Relaxed structures from a DFT study of these cases:
- an O vacancy with added 2 H near the interface of amorphous HfO2 on amorphous InGaZn4O7
- an O vacancy near the interface of amorphous HfO2 on amorphous InGaZn4O7

They can include metastable forms and reference structures, such as a clean host or a free molecule. Learned potentials proposed many of the starting structures, and made any amorphous part.

A periodic cell (Ga11H2Hf40In11O156Zn44, charge +2), relaxed in r2SCAN:
264
Lattice="11 0 0 0 11 0 0 0 26.5684" pbc="T T T"
O 4.396 8.512 0.058
O 2.933 6.39 0.581
O 10.946 7.117 0.585
In 1.45 2.524 0.876
O 9.671 9.492 0.934
O 6.725 9.005 0.954
Zn 0.115 10.767 1.139
Zn 7.338 7.171 1.169
O 6.139 5.633 1.293
Zn 5.902 1.759 1.374
O 1.179 4.484 1.437
Zn 2.868 8.326 1.391
O 1.849 9.917 1.366
O 5.086 10.963 1.567
In 7.955 10.517 1.663
O 10.827 1.569 2.049
Zn 4.38 6.014 1.968
Zn 3.249 0.019 2.184
Zn 10.165 7.914 2.228
O 5.346 3.274 2.435
O 7.759 1.418 2.46
O 2.603 1.845 2.475
Zn 5.49 9.143 2.585
O 8.863 4.119 2.669
Zn 6.888 4.365 2.679
Ga 9.272 2.359 2.827
O 8.413 7.26 2.805
O 4.175 7.797 2.847
Zn 1.436 5.166 3.188
O 3.424 5.412 3.588
O 7.012 9.925 3.617
Zn 0.969 1.854 3.742
In 3.742 3.217 3.704
O 0.1 6.512 3.652
O 10.259 9.179 3.923
O 3.978 10.583 4.021
In 9.024 5.701 4.125
Zn 5.787 0.274 4.359
O 1.72 3.537 4.42
O 9.975 1.888 4.548
Zn 8.21 8.711 4.516
O 7.051 4.895 4.589
Ga 3.584 7.03 4.615
O 2.179 8.359 4.575
Zn 10.158 10.945 4.733
Ga 0.399 7.952 4.777
O 5.047 2.095 4.991
O 1.268 0.293 5.097
Ga 2.738 10.026 5.187
Zn 6.392 3.376 5.493
O 8.27 7.183 5.682
O 5.053 7.399 5.665
Zn 1.06 4.695 5.904
O 10.057 4.959 5.851
Zn 9.583 3.074 6.135
Zn 6.514 6.157 6.082
O 8.889 10.375 6.09
O 2.405 6.102 6.243
O 6.011 10.869 6.367
Ga 1.191 1.353 6.646
O 0.097 7.932 6.584
Zn 4.687 1.333 6.74
O 7.781 2.426 6.732
Zn 5.381 8.993 6.714
Ga 7.696 0.506 6.918
O 0.491 3.008 6.931
O 5.373 4.521 6.883
O 3.315 9.472 6.886
In 9.479 6.564 7.321
O 2.873 1.121 7.372
Zn 10.21 9.574 7.355
Zn 3.723 5.304 7.472
Zn 2.013 7.674 7.543
O 0.089 0.321 7.712
O 7.659 5.512 7.982
O 6.366 8.336 8.316
In 6.609 3.656 8.421
O 5.253 2.026 8.49
Ga 2.707 10.462 8.455
O 7.734 0.27 8.733
Zn 0.683 3.88 8.725
O 10.703 5.548 8.713
O 9.405 8.397 8.735
O 3.511 6.895 8.846
O 1.478 9.109 8.821
O 2.644 4.152 8.881
Zn 3.353 2.364 9.199
Ga 0.286 0.929 9.45
Zn 4.667 8.351 9.42
Zn 5.821 0.544 9.578
In 6.773 6.459 9.603
O 4.26 10.259 9.558
O 2.097 0.791 9.815
In 7.714 9.341 9.781
O 10.743 2.6 9.858
O 5.396 4.886 10.046
In 10.937 8.944 10.262
Zn 8.339 1.359 10.417
O 7.409 3.107 10.409
In 3.35 5.488 10.444
Ga 10.31 5.894 10.445
O 10.15 10.903 10.419
O 6.097 8.01 10.838
O 8.467 6.109 10.881
O 4.094 2.126 11.047
O 0.561 7.114 11.011
O 6.969 0.005 11.095
Zn 5.618 3.345 11.374
In 3.442 0.011 11.48
O 8.97 8.87 11.477
Zn 8.46 4.249 11.631
O 10.463 4.549 11.728
Zn 10.803 2.612 11.818
O 1.693 9.792 11.822
Zn 2.125 7.932 12.002
O 2.34 4.581 12.094
O 3.778 6.897 12.071
O 9.111 1.616 12.328
Zn 9.365 10.625 12.252
Zn 2.77 2.643 12.442
Zn 8.346 7.388 12.514
Ga 5.217 7.982 12.567
O 4.801 9.789 12.553
Zn 0.642 5.457 13.019
Zn 6.463 10.803 12.955
O 1.019 1.774 13.09
O 5.197 4.006 13.196
O 6.609 7.07 13.413
Zn 1.059 10.793 13.429
O 3.783 0.977 13.452
O 8.223 4.124 13.566
Zn 3.538 5.091 13.63
O 1.421 7.174 13.639
O 6.587 1.613 13.843
Ga 8.309 2.29 13.905
Zn 6.534 5.148 13.917
O 9.535 6.711 13.919
O 10.255 9.995 13.86
Zn 10.783 8.133 14.293
O 7.292 9.62 14.31
O 2.965 3.205 14.425
O 10.963 4.325 14.604
O 4.61 8.285 14.633
Zn 4.142 10.306 14.579
Hf 4.839 2.25 14.696
O 2.159 9.949 14.822
Hf 1.128 2.767 15.03
O 9.351 1.516 15.219
Hf 2.644 7.749 15.224
Hf 9.287 5.271 15.32
O 3.18 5.842 15.416
Hf 8.845 10.361 15.437
Hf 6.615 7.916 15.533
O 7.293 5.931 15.604
O 0.763 7.886 16.043
O 4.787 0.717 16.065
O 5.082 3.784 16.075
O 8.181 3.737 16.197
O 0.929 1.28 16.302
O 8.521 8.457 16.288
O 10.476 10.023 16.571
O 7.593 0.424 16.658
O 1.774 3.621 16.77
Hf 1.469 10.326 16.778
O 3.135 8.833 16.901
O 5.432 6.597 17.041
O 5.914 9.152 17.006
O 9.778 6.108 17.107
Hf 3.411 4.755 17.176
Hf 8.749 2.079 17.287
Hf 6.585 4.663 17.282
Hf 10.319 8.117 17.481
Hf 5.87 0.082 17.719
O 10.203 3.519 18.013
Hf 4.469 7.995 18.091
O 2.186 0.641 18.293
Hf 0.881 2.336 18.335
O 10.119 1.004 18.388
O 7.271 2.876 18.395
O 3.011 6.36 18.392
O 1.067 9.165 18.366
O 4.927 4.349 18.537
O 7.603 5.646 18.791
H 2.213 0.132 19.148
O 2.422 3.808 19.055
Hf 9.723 5.291 19.055
O 4.782 9.811 19.081
O 7.403 0.357 19.163
O 5.019 1.528 19.22
O 0.261 6.785 19.187
O 9.704 8.915 19.225
H 5.303 7.191 19.83
Hf 9.193 10.742 19.814
Hf 4.131 3.252 20.069
Hf 1.831 5.698 20.066
O 0.125 4.505 20.335
Hf 0.866 8.834 20.27
O 0.717 1.968 20.391
Hf 7.174 2.119 20.453
O 2.345 10.376 20.539
Hf 4.343 0.05 20.606
O 8.524 3.957 20.589
Hf 7.221 5.601 20.787
O 9.069 6.42 20.82
O 2.52 7.619 20.841
O 9.018 1.527 20.928
O 5.952 3.729 21
O 10.897 10.476 21.067
O 3.333 1.716 21.278
O 3.253 4.753 21.269
O 6.119 0.629 21.465
Hf 10.267 3.032 21.497
O 8.36 9.935 21.568
Hf 4.629 7.644 21.678
Hf 1.522 0.757 21.866
O 5.532 5.854 22.042
O 4.622 9.646 22.037
O 10.895 8.109 22.084
O 6.569 8.084 22.245
O 1.147 5.893 22.298
Hf 9.883 6.328 22.668
Hf 6.616 10.129 22.735
O 1.193 3.067 22.802
O 7.23 2.555 22.887
Hf 9.901 10.014 22.909
O 10.726 1.049 22.999
O 7.803 5.664 22.991
O 9.939 4.303 23.064
Hf 2.495 4.483 23.103
O 1.595 9.756 23.063
Hf 6.174 4.191 23.261
O 3.604 7.316 23.334
Hf 1.571 7.708 23.329
O 4.298 3.48 23.589
O 8.941 8.055 23.715
O 2.25 1.002 23.864
O 8.227 10.853 23.878
Hf 7.072 7.247 24.163
O 5.64 0.582 24.307
Hf 0.408 2.247 24.612
O 0.007 6.794 24.556
O 6.119 8.964 24.586
Hf 7.562 1.551 24.735
O 2.397 5.652 24.756
Hf 3.973 1.839 24.873
Zn 9.153 4.085 24.894
O 5.559 5.945 24.9
O 10.733 9.706 24.855
O 9.436 2.088 25.099
O 7.252 3.804 25.088
Hf 1.805 10.35 25.067
O 2.165 8.341 25.218
Hf 3.872 7.065 25.405
O 2.311 2.929 25.555
O 10.979 4.089 25.611
Hf 9.871 8.116 25.724
O 3.597 0.02 25.832
O 8.143 7.067 25.927
O 0.772 0.851 26.127
Hf 5.496 10.189 26.142
O 5.139 2.636 26.266
Hf 1.052 5.642 26.344
Zn 5.926 4.422 26.387
O 7.127 0.534 26.487

A periodic cell (Ga11H2Hf40In11O156Zn44, charge +4), relaxed in r2SCAN:
264
Lattice="11 0 0 0 11 0 0 0 26.5684" pbc="T T T"
O 4.35 8.613 0.137
O 2.928 6.412 0.621
O 10.913 7.122 0.557
In 1.469 2.533 0.885
O 9.688 9.517 0.888
O 6.702 9 0.998
Zn 0.114 10.806 1.123
Zn 7.311 7.156 1.183
O 1.887 9.993 1.226
O 6.173 5.584 1.318
O 1.161 4.486 1.438
Zn 5.879 1.837 1.49
Zn 2.848 8.358 1.479
O 5.156 0.026 1.561
In 7.959 10.516 1.655
O 10.834 1.58 2.03
Zn 4.41 5.985 1.984
Zn 3.293 0.058 2.138
Zn 10.144 7.912 2.213
O 7.767 1.463 2.328
O 2.612 1.853 2.481
O 5.344 3.32 2.56
Zn 5.496 9.139 2.639
O 8.886 4.141 2.672
Zn 6.915 4.388 2.705
Ga 9.274 2.378 2.796
O 8.399 7.281 2.815
O 4.184 7.781 2.855
Zn 1.421 5.176 3.19
O 3.399 5.414 3.588
O 0.087 6.523 3.635
O 7.029 9.97 3.623
Zn 0.955 1.85 3.733
In 3.707 3.229 3.757
O 10.264 9.193 3.894
O 3.986 10.537 3.967
In 9.032 5.718 4.132
Zn 5.764 0.278 4.375
O 1.685 3.537 4.414
O 9.944 1.879 4.52
O 2.171 8.358 4.534
Zn 8.211 8.725 4.522
O 7.084 4.885 4.621
Ga 3.568 7.016 4.621
Zn 10.149 10.947 4.723
Ga 0.391 7.963 4.762
O 5.012 2.07 5.02
O 1.28 0.302 5.073
Ga 2.734 10.021 5.153
Zn 6.365 3.365 5.465
O 8.275 7.196 5.689
O 5.046 7.386 5.659
Zn 1.046 4.692 5.901
O 10.057 4.962 5.861
Zn 9.564 3.073 6.109
Zn 6.52 6.154 6.074
O 8.889 10.364 6.085
O 2.4 6.095 6.228
O 5.996 10.854 6.371
Ga 1.194 1.348 6.629
O 0.104 7.932 6.57
O 7.765 2.412 6.717
Zn 5.376 8.984 6.682
Zn 4.675 1.316 6.767
Ga 7.689 0.495 6.9
O 0.469 2.99 6.913
O 5.368 4.508 6.875
O 3.285 9.476 6.864
In 9.487 6.558 7.32
O 2.859 1.124 7.396
Zn 10.2 9.553 7.352
Zn 3.715 5.281 7.451
Zn 1.994 7.658 7.529
O 0.134 0.266 7.689
O 7.676 5.478 7.968
O 6.373 8.324 8.285
In 6.614 3.624 8.386
Ga 2.663 10.447 8.441
O 5.234 2.017 8.514
O 7.719 0.258 8.715
Zn 0.66 3.884 8.695
O 10.746 5.595 8.734
O 9.428 8.369 8.745
O 3.51 6.882 8.809
O 2.624 4.132 8.875
O 1.498 9.053 8.866
Zn 3.323 2.339 9.197
Zn 4.651 8.356 9.341
Ga 0.247 0.916 9.416
In 6.751 6.434 9.547
Zn 5.77 0.498 9.557
O 4.209 10.238 9.562
In 7.733 9.328 9.742
O 2.049 0.764 9.825
O 10.673 2.59 9.773
O 5.363 4.885 10.045
In 10.961 8.919 10.296
Zn 8.277 1.33 10.38
O 7.376 3.095 10.394
In 3.317 5.508 10.405
O 10.128 10.862 10.37
Ga 10.292 5.911 10.454
O 6.075 7.981 10.779
O 8.435 6.115 10.868
O 4.051 2.072 11.075
O 6.914 10.959 11.053
O 0.498 7.108 11.177
Zn 5.575 3.319 11.317
O 8.924 8.871 11.477
In 3.332 10.96 11.482
Zn 8.421 4.252 11.584
Zn 10.748 2.618 11.713
O 10.416 4.548 11.722
O 2.293 4.622 12.049
O 1.609 9.784 11.958
O 3.727 6.857 12.112
Zn 2.09 7.946 12.19
Zn 9.439 10.615 12.213
O 9.085 1.583 12.257
Zn 2.675 2.7 12.304
Ga 5.195 7.93 12.422
Zn 8.324 7.373 12.485
O 4.713 9.698 12.557
O 0.996 1.83 12.934
Zn 6.392 10.727 12.876
Zn 0.635 5.447 12.989
O 5.152 3.946 13.164
O 6.519 7.013 13.386
O 3.647 0.842 13.505
O 8.195 4.109 13.541
Zn 3.523 5.136 13.576
O 6.532 1.562 13.728
Zn 1.053 10.838 13.669
Ga 8.244 2.255 13.784
O 1.45 7.087 13.822
O 10.214 9.914 13.847
Zn 6.491 5.075 13.861
O 9.43 6.743 13.975
O 2.939 3.212 14.331
Zn 10.809 8.087 14.327
O 7.113 9.567 14.302
Hf 4.765 2.152 14.554
O 10.923 4.337 14.632
Zn 4.046 10.205 14.563
O 4.514 8.297 14.845
Hf 1.115 2.717 14.892
O 2.127 9.698 14.955
O 9.249 1.429 15.112
Hf 9.265 5.26 15.313
Hf 8.748 10.237 15.327
Hf 6.502 7.813 15.401
O 3.296 5.77 15.453
Hf 2.576 7.684 15.494
O 0.934 0.905 15.573
O 7.061 5.803 15.658
O 4.91 0.723 16.039
O 5.016 3.646 16.046
O 8.239 3.671 16.117
O 0.65 7.76 16.212
O 8.35 8.353 16.221
O 10.305 9.914 16.533
O 7.678 0.274 16.693
O 1.774 3.343 16.74
Hf 1.31 10.373 16.867
Hf 8.87 1.987 17.089
Hf 3.352 4.542 17.087
Hf 6.549 4.31 17.18
O 9.676 6.053 17.184
O 5.541 7.505 17.163
O 2.838 8.884 17.274
Hf 10.123 8.07 17.487
Hf 5.983 0.542 17.762
O 10.224 3.48 17.89
H 7.673 6.379 17.947
O 2.033 0.792 18.032
O 7.091 2.537 18.009
O 2.981 6.245 18.174
O 10.252 1.009 18.252
Hf 4.176 8.027 18.414
Hf 0.962 2.357 18.487
O 4.95 4.386 18.479
O 7.537 5.654 18.582
O 0.309 9.475 18.671
O 5.019 9.964 18.758
O 8.763 8.719 18.954
O 2.475 3.814 19.084
Hf 9.673 5.042 19.119
O 7.574 0.387 19.229
O 5.023 1.612 19.209
O 0.366 6.943 19.321
H 6.05 6.395 19.436
Hf 9.45 10.693 19.618
O 5.805 7.247 19.867
Hf 1.893 5.68 19.993
Hf 4.24 3.291 20.134
O 8.768 3.627 20.265
O 0.217 4.461 20.269
O 2.966 7.632 20.374
Hf 1.093 8.782 20.356
Hf 4.378 0.002 20.45
O 0.818 1.913 20.464
Hf 7.819 7.913 20.51
O 2.468 10.303 20.506
Hf 7.339 2.005 20.607
O 9.03 6.433 20.874
O 9.178 1.228 20.958
O 5.984 3.565 21.062
O 10.982 10.376 21.078
O 3.431 1.669 21.242
O 3.522 5.001 21.202
O 8.479 9.609 21.339
O 6.108 0.57 21.452
Hf 10.327 2.869 21.488
Hf 4.682 7.421 21.752
O 4.721 9.475 21.77
Hf 1.676 0.68 21.906
O 10.981 8.102 22.09
O 1.364 6.026 22.185
O 6.691 8.115 22.24
O 5.728 5.956 22.63
O 7.627 2.488 22.686
Hf 9.95 6.242 22.736
O 1.479 3.208 22.832
O 10.872 1.144 22.931
O 10.143 4.235 22.948
Hf 9.936 9.987 22.875
Hf 6.453 10.171 22.858
Hf 6.426 4.12 23.047
Hf 2.732 4.637 23.092
O 1.748 9.753 23.075
O 3.568 7.403 23.369
O 8.125 5.541 23.533
Hf 1.536 7.741 23.496
O 4.489 3.53 23.586
O 8.239 10.85 23.616
O 8.946 8.094 23.683
O 2.326 1.034 23.88
O 5.696 0.62 24.23
Hf 7.034 7.163 24.186
O 10.965 6.76 24.543
Hf 0.536 2.367 24.551
O 5.996 8.948 24.558
Hf 7.701 1.517 24.708
O 10.774 9.706 24.749
Zn 9.138 4.115 24.789
O 2.385 5.73 24.755
Hf 4.037 1.943 24.899
O 9.534 2.105 25.002
O 7.168 3.579 24.988
O 5.57 6.102 25.244
Hf 1.88 10.417 25.154
O 2.1 8.382 25.338
Hf 3.875 7.146 25.506
O 2.378 2.988 25.584
O 10.97 4.13 25.579
Hf 9.845 8.163 25.716
O 3.68 0.091 25.818
O 8.121 7.185 25.947
O 0.795 0.915 26.086
Hf 5.533 10.199 26.191
O 7.288 0.382 26.335
Zn 5.935 4.418 26.328
O 5.131 2.621 26.382
Hf 1.048 5.651 26.372

A periodic cell (Ga11H2Hf40In11O156Zn44, charge +4), relaxed in r2SCAN:
264
Lattice="11 0 0 0 11 0 0 0 26.5684" pbc="T T T"
O 4.35 8.608 0.134
O 2.93 6.421 0.613
O 10.917 7.126 0.556
In 1.472 2.529 0.873
O 9.692 9.52 0.881
O 6.703 9.003 0.992
Zn 0.122 10.806 1.112
Zn 7.309 7.159 1.177
O 6.174 5.58 1.303
O 1.885 9.989 1.262
O 1.177 4.482 1.44
Zn 5.879 1.833 1.467
Zn 2.846 8.355 1.466
O 5.15 0.024 1.556
In 7.961 10.523 1.633
O 10.842 1.58 2.026
Zn 4.411 5.995 1.966
Zn 3.292 0.056 2.147
Zn 10.15 7.921 2.204
O 7.774 1.466 2.316
O 2.616 1.856 2.477
O 5.364 3.308 2.56
Zn 5.498 9.151 2.627
O 8.896 4.142 2.664
Zn 6.925 4.391 2.69
Ga 9.282 2.378 2.784
O 8.406 7.282 2.81
O 4.192 7.787 2.85
Zn 1.434 5.176 3.188
O 3.412 5.417 3.581
O 0.099 6.525 3.634
O 7.038 9.976 3.616
Zn 0.965 1.853 3.727
In 3.717 3.231 3.742
O 10.27 9.193 3.894
O 3.998 10.546 3.979
In 9.047 5.716 4.124
Zn 5.779 0.291 4.367
O 1.698 3.538 4.415
O 9.953 1.884 4.513
O 2.183 8.362 4.546
Zn 8.215 8.712 4.491
O 7.096 4.89 4.609
Ga 3.584 7.024 4.604
Zn 10.154 10.951 4.711
Ga 0.402 7.966 4.757
O 5.02 2.081 5.022
O 1.29 0.306 5.079
Ga 2.745 10.025 5.162
Zn 6.371 3.376 5.457
O 5.057 7.394 5.649
O 8.29 7.197 5.684
Zn 1.065 4.691 5.899
O 10.075 4.964 5.858
Zn 9.58 3.075 6.101
Zn 6.534 6.164 6.054
O 8.908 10.383 6.09
O 2.413 6.092 6.235
O 6.011 10.867 6.368
Ga 1.209 1.348 6.635
O 0.119 7.938 6.568
O 7.778 2.422 6.716
Zn 5.401 8.998 6.651
Zn 4.682 1.322 6.765
Ga 7.703 0.507 6.9
O 0.48 2.99 6.919
O 5.398 4.529 6.882
O 3.299 9.483 6.876
In 9.512 6.558 7.312
Zn 10.21 9.56 7.341
O 2.873 1.131 7.411
Zn 3.732 5.282 7.45
Zn 2.006 7.656 7.527
O 0.171 0.255 7.707
O 7.721 5.465 7.975
O 6.397 8.324 8.252
In 6.647 3.619 8.378
O 5.25 2.028 8.51
Ga 2.672 10.449 8.456
O 7.733 0.27 8.717
Zn 0.678 3.891 8.695
O 10.777 5.611 8.742
O 9.441 8.375 8.738
O 3.529 6.877 8.809
O 2.643 4.137 8.887
O 1.526 9.039 8.887
Zn 3.337 2.34 9.203
Zn 4.667 8.362 9.281
Ga 0.269 0.921 9.428
In 6.78 6.436 9.525
Zn 5.776 0.51 9.554
O 4.224 10.235 9.581
In 7.749 9.341 9.725
O 2.068 0.758 9.845
O 10.695 2.597 9.78
O 5.389 4.906 10.06
In 10.968 8.918 10.287
Zn 8.285 1.326 10.402
O 7.393 3.095 10.397
In 3.341 5.512 10.413
O 10.147 10.869 10.381
Ga 10.314 5.913 10.462
O 6.104 8.004 10.729
O 8.452 6.117 10.871
O 6.907 10.961 11.05
O 4.071 2.082 11.077
O 0.495 7.123 11.21
Zn 5.59 3.328 11.311
O 8.941 8.879 11.464
In 3.359 10.959 11.505
Zn 8.437 4.252 11.585
Zn 10.754 2.616 11.72
O 10.434 4.552 11.731
O 1.641 9.79 11.998
O 2.329 4.633 12.072
O 3.745 6.877 12.127
Zn 2.089 7.945 12.222
Zn 9.472 10.608 12.227
O 9.095 1.574 12.282
Zn 2.701 2.705 12.326
Ga 5.225 7.944 12.336
Zn 8.37 7.378 12.474
O 4.728 9.682 12.638
O 1.015 1.845 12.934
Zn 6.406 10.75 12.877
Zn 0.664 5.421 13.009
O 5.156 3.955 13.167
O 6.519 7.033 13.351
O 3.662 0.874 13.496
O 8.206 4.106 13.539
Zn 3.536 5.157 13.612
Zn 1.09 10.824 13.695
O 6.552 1.562 13.76
Ga 8.268 2.258 13.819
Zn 6.503 5.063 13.879
O 1.475 7.063 13.859
O 10.245 9.915 13.861
O 9.392 6.772 14.031
O 7.234 9.551 14.216
Zn 10.814 8.075 14.332
O 2.928 3.246 14.386
Hf 4.777 2.189 14.561
O 10.921 4.327 14.628
Zn 4.087 10.257 14.642
Hf 1.092 2.685 14.898
O 2.19 9.671 14.994
O 4.629 8.397 15.118
O 9.315 1.477 15.151
Hf 9.252 5.234 15.327
Hf 6.588 7.849 15.288
Hf 8.778 10.302 15.341
O 0.993 0.848 15.548
O 3.422 5.832 15.511
O 7.104 5.836 15.617
Hf 2.551 7.718 15.565
O 4.853 0.729 16.021
O 5.044 3.66 16.054
O 8.167 3.675 16.137
O 0.64 7.756 16.222
O 8.278 8.429 16.288
H 4.788 6.603 16.472
O 10.306 9.903 16.533
O 7.598 0.369 16.595
O 1.72 3.313 16.751
Hf 1.319 10.361 16.915
Hf 3.323 4.469 17.102
O 5.403 6.982 17.142
Hf 8.817 2.019 17.157
O 9.667 6.059 17.168
Hf 6.532 4.393 17.261
O 2.803 8.83 17.381
Hf 10.089 8.065 17.498
Hf 5.922 0.501 17.748
O 10.188 3.492 17.908
H 7.701 6.423 17.976
O 2.008 0.793 18.055
O 10.228 0.993 18.238
O 7.121 2.656 18.163
O 2.926 6.178 18.175
Hf 0.903 2.349 18.514
O 4.88 4.292 18.48
O 7.572 5.703 18.615
Hf 4.135 7.898 18.558
O 0.263 9.459 18.678
O 4.981 9.931 18.672
O 8.735 8.677 18.953
O 7.568 0.38 19.121
O 2.429 3.772 19.093
O 4.999 1.574 19.182
Hf 9.652 5.074 19.155
O 0.316 6.903 19.319
Hf 9.411 10.649 19.616
O 5.712 7.535 19.875
Hf 1.85 5.625 20.016
Hf 4.2 3.249 20.147
O 8.749 3.635 20.288
O 0.188 4.432 20.296
O 2.941 7.6 20.339
Hf 1.058 8.753 20.353
Hf 4.358 10.953 20.426
O 0.774 1.895 20.48
Hf 7.312 2.014 20.516
Hf 7.699 7.854 20.458
O 2.44 10.259 20.478
O 9.129 1.2 20.914
O 8.982 6.409 20.889
O 5.943 3.517 21.061
O 10.951 10.352 21.075
O 3.412 1.606 21.225
O 3.497 4.964 21.185
O 8.425 9.58 21.299
O 6.118 0.544 21.381
Hf 10.263 2.837 21.509
Hf 4.731 7.425 21.72
O 4.676 9.503 21.826
Hf 1.648 0.646 21.894
O 10.967 8.078 22.079
O 1.353 6.016 22.171
O 6.691 8.116 22.269
O 5.75 5.939 22.587
O 7.658 2.497 22.651
Hf 9.931 6.226 22.723
O 1.503 3.223 22.85
Hf 6.431 10.178 22.83
O 10.853 1.151 22.916
Hf 9.888 9.939 22.853
Hf 6.437 4.104 23.025
O 10.147 4.218 22.965
Hf 2.748 4.65 23.097
O 1.737 9.738 23.053
O 3.549 7.363 23.337
Hf 1.531 7.727 23.486
O 4.494 3.528 23.578
O 8.124 5.532 23.552
O 8.225 10.839 23.601
O 8.944 8.087 23.677
O 2.312 1.027 23.857
O 5.69 0.636 24.2
Hf 7.03 7.162 24.186
Hf 0.533 2.377 24.536
O 10.96 6.753 24.539
O 5.985 8.948 24.558
Hf 7.705 1.512 24.68
O 10.763 9.7 24.726
Zn 9.131 4.114 24.8
O 2.376 5.731 24.764
Hf 4.032 1.938 24.881
O 9.529 2.106 24.999
O 7.151 3.562 24.973
Hf 1.866 10.419 25.119
O 5.561 6.098 25.224
O 2.103 8.389 25.321
Hf 3.87 7.154 25.482
O 2.373 2.979 25.575
O 10.964 4.124 25.598
Hf 9.85 8.159 25.706
O 3.672 0.08 25.794
O 8.121 7.193 25.944
O 0.793 0.909 26.073
Hf 5.523 10.195 26.178
O 7.273 0.39 26.32
Zn 5.92 4.413 26.307
O 5.106 2.622 26.377
Hf 1.045 5.647 26.374
